Relaxed structures from a DFT study of gaseous GaBr3; name: gallium tribromide

They can include metastable forms and fragments. An ion may have rearranged or come apart. Learned potentials proposed many of the starting structures.

The neutral form of GaBr3 (3 Br and 1 Ga atoms, singlet), relaxed in ωB97X-D3(BJ):
4
pbc="F F F"
Ga 0.001 0 -0.001
Br 0.598 -1.378 -1.675
Br -0.03 2.225 -0.328
Br -0.568 -0.847 2.003

The cation of GaBr3 (3 Br and 1 Ga atoms, charge +1, doublet), relaxed in ωB97X-D3(BJ):
4
pbc="F F F"
Ga 0.093 -0.205 -0.254
Br 0.652 -1.521 -1.898
Br -0.052 2.039 0.244
Br -0.693 -0.313 1.909

The anion of GaBr3 (3 Br and 1 Ga atoms, charge -1, doublet), relaxed in ωB97X-D3(BJ):
4
pbc="F F F"
Ga -0.535 -0.172 -0.328
Br 1.42 -1.208 -1.261
Br -0.208 2.206 -0.391
Br -0.677 -0.826 1.979
